Relaxed structures: amorphous Si54Ba39Mg7 oxide

A learned potential made each cell by melting and quenching, and DFT then relaxed it at 0 K.

A cell of the glass, with its volume free (Ba15Mg3O60Si21), relaxed in r2SCAN+rVV10:
99
Lattice="11.7591 0 0 0 11.7591 0 0 0 11.7591" pbc="T T T"
O 3.618 0.713 0.399
Ba 6.535 0.534 0.491
O 6.648 4.081 0.753
O 4.396 5.678 0.752
Si 1.231 9.691 1.06
O 10.106 8.335 1.222
O 0.214 10.856 1.25
Si 5.897 5.32 1.44
O 0.215 2.227 1.632
O 6.718 6.688 1.554
O 2.74 10.194 1.629
Ba 1.591 5.079 1.84
Si 3.322 11.721 1.822
O 0.902 8.34 2.009
Ba 5.096 8.81 2.135
Ba 9.569 10.902 2.279
Si 11.05 8.002 2.449
O 4.73 11.653 2.564
O 2.221 0.764 2.715
O 7.628 1.094 2.672
O 11.101 6.354 2.811
Si 0.678 1.35 2.929
O 5.506 4.809 2.964
O 7.209 9.891 2.962
Ba 7.768 3.359 3.415
O 11.402 0.387 3.614
Mg 6.482 11.552 3.568
O 10.654 8.837 3.757
O 1.114 2.465 4.09
O 3.146 5.037 4.079
Si 4.656 5.634 4.123
O 4.83 7.209 4.054
O 11.016 4.14 4.239
Si 10.739 5.771 4.327
Ba 7.59 7.867 4.532
Ba 1.07 10.093 4.485
O 9.217 5.866 4.764
Si 0.084 3.107 5.208
Ba 3.482 1.361 5.291
O 0.138 6.385 5.273
O 5.988 2.601 5.359
O 5.912 11.5 5.372
O 5.413 5.2 5.529
O 3.483 10.397 5.731
O 10.784 2.069 5.929
Mg 2.544 4.669 5.872
Si 4.982 10.563 6.298
O 0.96 3.73 6.373
Si 5.474 3.765 6.36
O 1.059 8.612 6.453
O 1.214 0.631 6.629
Si 0.818 7.056 6.621
O 3.908 3.565 6.823
O 7.365 7.06 6.887
O 5.752 9.314 6.901
O 2.139 6.186 6.955
Si 11.505 1.075 7.053
O 10.568 11.476 7.164
Ba 7.362 1.064 7.272
Ba 8.808 5.312 7.406
Ba 4.655 7.069 7.495
O 6.512 3.89 7.588
O 4.718 11.7 7.567
O 11.391 6.805 7.768
Mg 7.369 8.628 7.948
O 8.418 10.233 7.993
Ba 1.887 10.296 8.19
Si 9.895 10.619 8.405
O 11.361 1.795 8.545
O 10.897 9.346 8.74
Si 10.778 7.704 9
O 8.775 2.316 9.107
Ba 1.807 4.412 9.115
O 2.34 7.955 9.124
O 9.268 7.275 9.217
Si 4.699 11.747 9.188
O 6.357 8.166 9.53
O 3.211 0.567 9.575
Si 10.082 1.562 9.606
O 5.892 0.904 9.706
O 4.602 10.206 9.723
O 9.902 11.668 9.669
O 4.295 5.706 9.816
Ba 5.888 3.605 10.049
O 11.745 7.333 10.277
Si 1.545 7.796 10.475
Si 5.498 9.077 10.512
O 3.451 2.958 10.674
Si 2.893 1.496 10.891
O 1.296 1.399 11.109
O 10.527 1.991 11.125
Si 3.931 6.487 11.15
O 4.456 8.034 11.289
O 1.529 9.195 11.301
O 2.277 6.592 11.378
O 0.598 3.951 11.463
Ba 8.26 7.681 11.563
O 6.38 9.781 11.657
Si 0.204 2.435 11.754

A cell of the glass, with its volume free (Ba15Mg3O60Si21), relaxed in r2SCAN+rVV10:
99
Lattice="11.6551 0 0 0 11.6551 0 0 0 11.6551" pbc="T T T"
O 2.631 5.548 0.257
Si 7.646 0.739 0.518
Ba 11.253 7.62 0.455
O 4.07 0.235 1.09
Ba 6.355 6.447 1.087
O 4.024 7.638 1.09
O 1.391 11.286 1.108
O 7.383 9.231 1.205
O 8.837 11.423 1.188
O 8.426 4.643 1.34
Si 2.925 6.561 1.561
O 6.8 1.374 1.72
Ba 10.267 2.112 1.693
Si 2.822 11.449 1.978
Ba 4.471 2.695 2.1
O 9.996 9.255 2.14
Si 8.619 10.03 2.096
O 1.581 7.08 2.235
O 10.633 5.976 2.254
O 3.75 5.485 2.548
O 0.765 3.038 2.615
Si 9.256 5.274 2.553
O 2.92 10.13 2.869
O 2.516 1.103 3
O 8.247 6.288 3.445
Mg 7.176 0.675 3.475
O 7.9 10.509 3.455
Ba 5.246 9.37 3.607
Ba 0.549 9.554 3.642
Si 1.247 1.916 3.657
O 9.691 4.064 3.655
Ba 0.799 5.337 4.013
O 5.745 6.346 4.038
Si 4.228 5.556 4.149
O 0.118 0.893 4.21
O 8.424 1.8 4.422
O 4.541 4.052 4.541
Si 7.192 5.848 4.601
O 5.805 0.291 4.72
O 7.36 4.221 4.75
Si 8.752 3.315 4.759
O 1.809 2.822 4.945
O 3.195 6.508 4.898
O 4.021 10.264 5.682
O 3.735 1.31 5.839
Si 4.748 0.001 5.946
O 11.429 7.931 6.014
O 6.815 8.975 6.025
O 7.463 6.413 6.088
Mg 0.059 0.566 6.209
O 9.466 3.533 6.204
O 0.634 10.371 6.153
Si 2.506 2.226 6.301
Ba 8.029 11.18 6.328
Ba 5.801 2.972 6.63
Ba 2.913 8.371 6.735
Si 7.005 7.744 6.981
Si 11.415 9.265 6.962
O 1.438 1.486 7.204
O 3.184 3.433 7.19
O 5.527 0.206 7.354
O 10.337 1.297 7.442
O 10.043 9.916 7.483
Si 9.383 2.608 7.62
Ba 10.441 6.1 7.612
O 3.641 5.956 7.74
O 1.1 4.975 7.763
O 5.623 7.452 7.839
O 7.889 2.093 7.902
Si 2.633 4.726 8.032
O 8.167 7.752 8.12
O 0.672 8.762 8.31
O 5.936 4.802 8.483
Si 5.07 6.115 8.575
O 9.905 3.643 8.757
Ba 0.629 2.68 9.345
O 3.025 9.584 9.3
O 2.925 4.295 9.625
Si 1.491 9.191 9.668
Ba 9.665 11.404 9.666
Si 8.405 7.642 9.755
O 9.928 7.185 9.921
Ba 4.449 11.646 9.858
O 4.437 6.403 10.107
Ba 7.704 4.007 10.268
O 8.148 9.201 10.337
O 0.572 10.384 10.379
O 2.175 0.882 10.461
O 7.364 6.669 10.471
O 1.718 7.998 10.719
Si 3.752 5.03 10.85
Mg 3.75 8.255 10.859
O 5.479 9.148 10.888
Si 1.018 0.109 11.238
O 11.324 1.006 11.228
O 8.421 1.759 11.241
O 6.878 11.301 11.197
Si 6.897 9.65 11.322
O 4.939 4.216 11.542

A cell of the glass, with its volume free (Ba16Mg2O62Si22), relaxed in r2SCAN+rVV10:
102
Lattice="11.5565 0 0 0 11.5565 0 0 0 11.5565" pbc="T T T"
O 10.851 10.009 0.038
Ba 9.514 3.724 0.341
O 7.738 5.952 0.357
Mg 1.752 4.308 0.583
Si 6.994 8.877 0.586
Ba 5.708 2.61 0.666
O 1.631 10.883 0.699
O 6.08 10.234 0.784
O 8.47 8.978 1.133
Si 4.438 10.326 1.097
Si 0.411 9.935 1.247
O 6.154 7.671 1.302
O 3.727 8.936 1.282
O 5.372 5.227 1.498
O 0.646 3.107 1.558
O 0.638 8.4 1.562
Si 6.717 6.181 1.664
O 2.703 5.57 1.778
Ba 8.764 11.44 2.076
O 10.834 5.317 2.216
O 4.397 11.376 2.388
Si 3.997 4.98 2.543
O 11.403 10.78 2.554
O 4.026 3.374 2.734
Si 11.276 3.839 2.695
O 6.634 1.37 2.75
O 9.953 2.886 2.841
Ba 2.165 1.435 2.911
O 7.515 5.854 2.992
Si 5.659 0.266 3.34
Ba 2.483 7.942 3.354
O 6.557 10.476 3.703
Ba 9.784 7.089 3.753
O 4.351 5.81 3.87
O 0.641 3.8 4.066
Si 11.343 10.653 4.268
Ba 6.148 4.045 4.527
O 11.502 9.088 4.645
O 4.859 0.753 4.682
O 9.872 11.24 4.679
O 0.983 0.061 4.793
O 4.701 8.917 4.865
Si 6.118 9.573 5.027
Ba 9.631 2.304 5.288
O 1.638 6.155 5.264
Si 0.779 4.796 5.397
O 7.332 8.508 5.363
O 10.818 5.141 5.841
O 6.965 1.763 5.926
Si 5.724 0.737 6.102
O 6.791 5.974 6.335
Ba 4.131 6.861 6.301
O 6.303 10.716 6.252
O 1.608 3.705 6.367
Si 7.55 7.365 6.562
O 9.141 7.286 6.708
O 4.19 4.344 6.921
Ba 0.381 7.927 6.996
Ba 1.885 0.509 7.214
Ba 8.985 10.657 7.187
O 4.723 1.008 7.299
O 2.73 9.062 7.294
O 10.823 1.414 7.488
Si 2.742 4.035 7.503
O 9.29 3.6 7.63
Mg 9.653 5.549 7.611
O 6.836 8.152 7.882
Ba 6.389 3.272 8.097
Si 10.422 2.705 8.374
O 2.147 5.288 8.423
O 2.749 2.758 8.519
O 11.202 6.177 8.648
O 7.644 1 8.803
O 0.132 3.612 8.878
Si 2.939 9.044 8.873
O 10.789 9.359 8.922
Si 0.687 5.111 9.221
O 4.577 8.49 9.184
Si 6.112 7.914 9.305
O 8.63 5.95 9.437
O 2.926 10.614 9.386
Ba 5.554 11.236 9.38
O 1.975 8.131 9.732
O 9.794 2.256 9.832
O 6.012 6.356 9.798
O 4.84 2.048 9.928
O 9.501 11.27 9.886
O 0.718 11.391 9.924
Si 8.653 1.095 10.046
Si 10.932 10.513 10.022
Si 3.333 2.582 10.053
Si 7.391 5.534 10.336
O 7.093 3.977 10.463
O 6.914 8.72 10.465
O 2.343 1.48 10.73
O 0.79 5.331 10.816
Si 2.253 11.399 10.777
O 3.282 3.886 10.992
Ba 10.555 7.384 10.988
Ba 3.492 6.761 11.201
O 3.892 11.258 11.449
O 8.085 1.324 11.528

A cell of the glass, with its volume free (Ba15Mg3O60Si21), relaxed in r2SCAN+rVV10:
99
Lattice="11.5387 0 0 0 11.5387 0 0 0 11.5387" pbc="T T T"
O 7.643 8.124 0.127
Si 10.797 7.125 0.277
Si 1.65 0.497 0.439
O 7.654 5.435 0.463
O 0.317 1.4 0.596
O 0.528 6.226 0.597
O 11.242 8.749 0.56
Si 6.669 4.185 0.979
O 6.804 0.818 1.143
O 9.384 1.691 1.137
Si 8.04 6.891 1.103
O 3.117 8.98 1.239
O 9.629 6.878 1.445
Ba 2.956 6.309 1.474
O 1.764 3.798 1.661
O 2.317 0.063 1.829
Si 10.773 1.258 1.864
O 5.47 4.787 1.91
Si 7.92 1.636 1.955
Ba 4.08 2.416 2.033
O 7.489 3.241 2.071
Ba 6.695 9.856 2.164
Si 2.731 10.017 2.375
O 7.335 7.1 2.525
Mg 11.068 9.294 2.635
O 10.934 11.395 2.571
O 11.258 2.47 2.879
O 9.137 9.361 3.031
Si 1.042 3.506 3.068
O 4.093 10.538 3.167
O 1.436 9.675 3.253
O 8.21 1.113 3.439
Mg 6.142 5.888 3.487
Mg 9.048 7.556 3.646
O 0.295 4.818 3.705
O 11.047 7.419 3.75
O 4.611 6.954 3.911
O 2.076 2.719 4.035
O 4.956 1.352 4.203
O 2.068 6.675 4.167
Si 0.474 6.323 4.433
Ba 0.979 0.375 4.518
Si 4.784 11.299 4.46
O 7.688 5.342 4.726
O 6.127 10.495 4.77
Si 3.413 7.208 4.934
Ba 7.042 2.654 5.113
Ba 8.844 10.687 5.095
O 3.228 8.746 5.387
O 8.174 7.86 5.458
O 3.619 11.279 5.644
O 5.132 4.28 5.762
O 0.181 6.05 5.975
Si 7.811 6.375 5.984
Ba 10.255 3.928 6.117
Ba 3.459 2.454 6.288
O 3.661 6.419 6.364
Si 2.972 9.95 6.461
O 9.817 1.256 6.606
O 1.428 10.374 6.614
Si 4.959 5.527 6.742
O 6.302 6.47 6.732
O 7.272 0.453 7.097
O 0.96 2.705 7.051
O 8.805 5.861 7.138
Ba 6.33 9.276 7.123
Si 8.52 1.352 7.612
O 8.078 2.892 7.826
O 3.857 9.706 7.763
O 9.703 9.911 7.81
Ba 10.89 7.357 7.967
Ba 0.29 0.315 8.235
O 4.81 5.03 8.325
Si 0.984 3.658 8.351
O 2.292 4.647 8.354
O 11.154 4.371 8.715
O 3.718 1.51 8.78
O 8.99 0.647 9.08
Si 9.185 10.536 9.174
Ba 7.473 5.221 9.252
Si 3.53 5.017 9.387
O 6.265 7.794 9.401
O 1.34 2.583 9.624
O 0.776 8.778 9.595
O 7.782 9.937 9.683
Si 2.943 2.264 9.928
Ba 6.252 0.944 10.144
Ba 3.441 8.813 10.108
O 3.402 6.28 10.31
O 10.33 10.457 10.346
O 3.619 3.678 10.362
O 10.058 6.783 10.438
Si 6.78 8.857 10.463
Si 0.12 9.608 10.757
O 5.702 9.856 11.107
O 1.262 10.772 11.059
O 6.336 3.38 11.185
O 2.868 1.338 11.286
Ba 11.143 4.023 11.385

A cell of the glass, with its volume free (Ba15Mg3O60Si21), relaxed in r2SCAN+rVV10:
99
Lattice="11.6218 0 0 0 11.6218 0 0 0 11.6218" pbc="T T T"
Ba 8.265 1.225 0.046
O 5.165 4.561 0.151
O 2.999 6.33 0.185
Ba 3.989 1.809 0.415
Si 1.854 5.222 0.392
O 5.615 8.004 0.49
O 5.515 10.722 0.554
Mg 10.653 4.655 0.759
O 0.432 5.936 0.754
O 10.035 10.478 1.045
O 7.426 3.562 1.147
Mg 4.63 6.475 1.207
Si 6.097 9.387 1.205
O 7.738 9.232 1.317
O 2.189 3.988 1.386
Si 5.898 4.116 1.525
O 9.054 5.604 1.453
Ba 0.66 1.919 1.909
O 9.896 3.169 1.948
O 1.867 9.847 1.893
Si 8.616 4.165 2.147
Si 8.825 10.164 2.176
Ba 0.113 8.104 2.296
O 5.192 2.93 2.374
O 5.876 5.512 2.397
O 8.203 11.604 2.529
O 3.699 7.428 2.736
O 2.919 0.55 2.81
O 5.625 9.34 2.79
Si 2.313 10.714 3.145
O 9.395 9.156 3.298
O 8.078 4.239 3.635
Si 4.371 8.608 3.564
Ba 7.754 6.795 3.661
Ba 5.385 0.718 3.939
Ba 3.75 4.787 3.94
O 0.904 10.809 4.016
O 3.432 9.854 4.057
O 0.371 1.772 4.432
Ba 9.065 1.882 4.403
O 1.275 5.134 4.614
O 5.182 7.93 4.829
O 10.158 5.674 4.856
O 0.271 7.67 4.872
Si 0.349 0.299 5.073
Si 0.165 6.124 5.178
O 4.826 2.698 5.469
O 10.495 11.579 5.608
O 7.38 0.451 5.801
Ba 9.973 9.116 5.912
O 10.077 3.337 6.338
Si 10.015 4.911 6.348
Si 5.741 8.244 6.32
O 1.384 0.241 6.369
Ba 1.572 3.184 6.407
O 6.317 9.746 6.433
O 6.389 4.646 6.509
O 7.002 7.209 6.461
Si 5.12 3.583 6.771
O 11.47 5.66 6.817
Si 7.062 11.1 7.001
O 3.792 4.454 7.087
O 8.806 5.558 7.211
O 4.537 7.925 7.321
Si 7.193 5.793 7.35
O 0.272 9.591 7.511
Si 1.412 10.697 7.548
O 2.911 10.079 7.571
O 8.452 10.597 7.781
Ba 10.18 1.312 8.004
O 6.111 0.162 8.142
O 5.525 2.772 8.156
Si 3.639 8.842 8.369
O 0.373 3.13 8.576
O 1.098 0.068 8.84
O 6.706 5.988 8.844
Si 6.417 1.635 8.91
O 7.985 1.909 9.042
Ba 0.114 7.38 9.033
O 2.587 7.808 9.018
O 9.255 8.366 9.032
Si 8.707 9.852 9.264
Ba 4.155 5.557 9.41
O 4.633 9.387 9.476
O 9.886 10.791 10.019
Si 0.701 3.309 10.109
O 7.411 9.968 10.172
Mg 5.638 10.839 10.169
Si 1.56 0.418 10.345
O 5.859 1.254 10.386
O 1.649 4.63 10.424
O 1.679 2.04 10.589
O 2.936 11.421 10.77
Ba 7.744 7.131 10.858
O 11.041 3.306 11.08
O 0.025 8.976 11.134
O 0.281 0.049 11.339
Si 10.897 10.364 11.273
Ba 2.978 8.961 11.496

A cell of the glass, with its volume free (Ba16Mg3O61Si21), relaxed in r2SCAN+rVV10:
101
Lattice="11.5717 0 0 0 11.5717 0 0 0 11.5717" pbc="T T T"
Ba 3.761 1.426 0.305
O 9.089 3.995 0.297
O 4.83 3.831 0.369
Si 11.355 0.391 0.487
O 1.236 1.058 0.742
O 6.888 5.465 0.806
O 2.849 7.349 0.921
O 10.178 1.356 0.97
O 9.2 6.493 1.241
Si 10.85 6.58 1.235
Ba 0.188 3.497 1.29
Si 8.38 4.998 1.324
Ba 5.393 8.077 1.377
O 11.44 8.075 1.42
O 11.323 10.578 1.366
Si 6.782 11.538 1.587
O 8.073 10.544 1.716
O 2.355 4.857 1.754
O 6.923 1.495 1.97
Si 2.871 6.324 2.18
Si 11.183 9.345 2.419
O 5.672 10.654 2.378
O 11.188 5.801 2.693
O 3.693 0.639 2.842
O 8.303 4.482 2.832
O 4.311 6.326 2.956
O 9.72 9.091 3.042
Ba 5.05 3.806 3.108
Si 8.267 9.838 3.225
O 1.855 7.006 3.372
O 7.249 8.594 3.441
Si 4.433 10.909 3.4
O 3.667 9.488 3.494
Ba 1.34 0.5 3.592
Ba 9.044 1.972 3.585
O 0.668 9.617 3.567
O 0.305 2.777 3.964
Si 0.514 6.309 3.999
Ba 8.804 6.629 4.28
O 8.325 11.007 4.313
Mg 2.128 8.706 4.387
O 2.952 3.331 4.6
Si 1.394 3.507 4.907
O 1.037 5.103 4.909
O 11.237 7.295 4.896
O 5.054 11.088 4.934
O 6.256 5.329 5.148
Ba 5.461 8.054 5.177
O 2.482 11.419 5.79
O 8.162 3.478 5.854
O 9.855 1.542 6.187
O 2.577 7.975 6.182
Si 4.001 11.2 6.197
Si 7.079 4.623 6.324
O 8.255 8.302 6.5
O 1.281 3.228 6.574
Ba 3.385 5.328 6.649
Si 9.333 2.857 6.931
Ba 8.25 11.123 6.908
O 4.664 0.822 7.098
O 10.445 4.094 7.064
O 8.067 5.714 7.068
O 4.159 9.796 7.066
O 6.03 3.934 7.348
Ba 11.228 8.041 7.382
Si 7.684 7.26 7.595
Si 2.927 8.77 7.59
Si 0.403 4.068 7.73
O 6.071 7.301 7.683
O 0.929 5.585 7.949
Ba 1.04 0.756 7.966
O 10.584 10.633 8.011
O 1.674 9.548 8.23
O 8.693 2.655 8.389
Si 4.699 0.782 8.72
O 3.46 7.726 8.727
Si 5.504 3.654 8.856
O 4.011 4.196 8.907
O 8.439 7.352 9.023
O 0.378 3.259 9.116
O 5.656 11.075 9.126
O 5.618 2.056 9.22
O 3.275 0.766 9.411
Mg 5.277 7.586 9.406
Ba 9.578 5.04 9.579
Si 10.276 10.464 9.584
O 8.698 10.773 9.84
O 6.544 4.341 9.953
O 10.512 8.95 10.123
Mg 8.442 8.829 10.261
Ba 2.43 5.46 10.49
O 6.46 8.934 10.47
O 11.261 11.506 10.459
Si 5.629 10.334 10.581
Ba 8.185 1.74 10.736
O 5.022 6.319 10.832
Ba 1.756 9.203 10.951
O 4.196 10.037 11.217
Si 5.753 4.965 11.296
O 11.469 5.846 11.541
O 6.341 11.472 11.564
